Relaxed surfaces of Y2SiTe (I41/amd)

Miller indices refer to the conventional cell with roughly a = 6.0 Å, c = 12.2 Å. A slab's termination, or an adsorbate's site, needn't be the most stable one. Unless it was free, the lattice is the bulk crystal's, which may come from another functional.

A (100) slab (8 Si, 8 Te and 16 Y atoms), relaxed in r2SCAN:
32
Lattice="6.029 0 0 0 12.1192 0 0 0 24.3435" pbc="T T F"
Te 0 6.065 7.357
Te 3.014 9.084 7.357
Si 0 0.019 7.744
Y 3.014 0.159 7.729
Y 0 2.87 7.729
Si 3.014 3.011 7.744
Y 3.014 5.846 7.896
Y 0 9.303 7.896
Y 0 6.217 10.564
Y 3.014 8.932 10.564
Te 0 3.041 10.736
Y 3.014 3.182 10.669
Si 3.014 6.073 10.684
Si 0 9.076 10.684
Y 0 11.967 10.669
Te 3.014 12.108 10.736
Te 0 6.049 13.608
Te 3.014 9.1 13.608
Si 0 0.013 13.659
Si 3.014 3.017 13.659
Y 3.014 5.908 13.674
Y 0 9.241 13.674
Y 3.014 0.158 13.78
Y 0 2.872 13.78
Y 3.014 3.244 16.447
Y 0 11.905 16.447
Si 3.014 6.079 16.599
Y 0 6.219 16.615
Y 3.014 8.93 16.615
Si 0 9.07 16.599
Te 3.014 0.005 16.987
Te 0 3.024 16.987

A (001) slab (6 Si, 6 Te and 12 Y atoms), relaxed in r2SCAN:
24
Lattice="6.029 0 0 0 6.029 0 0 0 30.7891" pbc="T T F"
Te 0 0 7.535
Si 3.014 3.014 7.819
Y 0 3.014 7.868
Y 3.014 0 8.047
Y 3.014 3.014 10.671
Si 3.014 0 10.854
Te 0 3.014 10.898
Y 0 0 10.982
Y 3.014 0 13.701
Si 0 0 13.846
Te 3.014 3.014 13.878
Y 0 3.014 14.086
Y 0 0 16.703
Te 3.014 0 16.911
Si 0 3.014 16.943
Y 3.014 3.014 17.088
Y 0 3.014 19.807
Te 0 0 19.891
Si 3.014 3.014 19.936
Y 3.014 0 20.118
Y 3.014 3.014 22.742
Y 0 0 22.921
Si 3.014 0 22.97
Te 0 3.014 23.254

A (101) slab (6 Si, 6 Te and 12 Y atoms), relaxed in r2SCAN:
24
Lattice="6.029 0 0 -3.0145 6.768 0 0 0 30.1443" pbc="T T F"
Te 0 1.525 7.38
Y 3.014 1.56 8.025
Y 0 4.135 9.108
Si 3.014 4.05 9.12
Y 3.014 6.676 10.131
Si 0 6.742 10.326
Y 3.014 2.57 11.672
Te 0 2.72 11.729
Te 3.014 5.489 12.986
Y 0 5.588 13.148
Si 3.014 1.39 14.413
Y 0 1.524 14.502
Y 3.014 3.984 15.642
Si 0 4.117 15.732
Y 0 6.687 16.997
Te 0 0.019 17.158
Te 3.014 2.787 18.416
Y 0 2.938 18.472
Si 0 5.534 19.819
Y 3.014 5.599 20.013
Y 3.014 1.372 21.036
Si 0 1.457 21.024
Y 0 3.948 22.119
Te 3.014 3.982 22.764
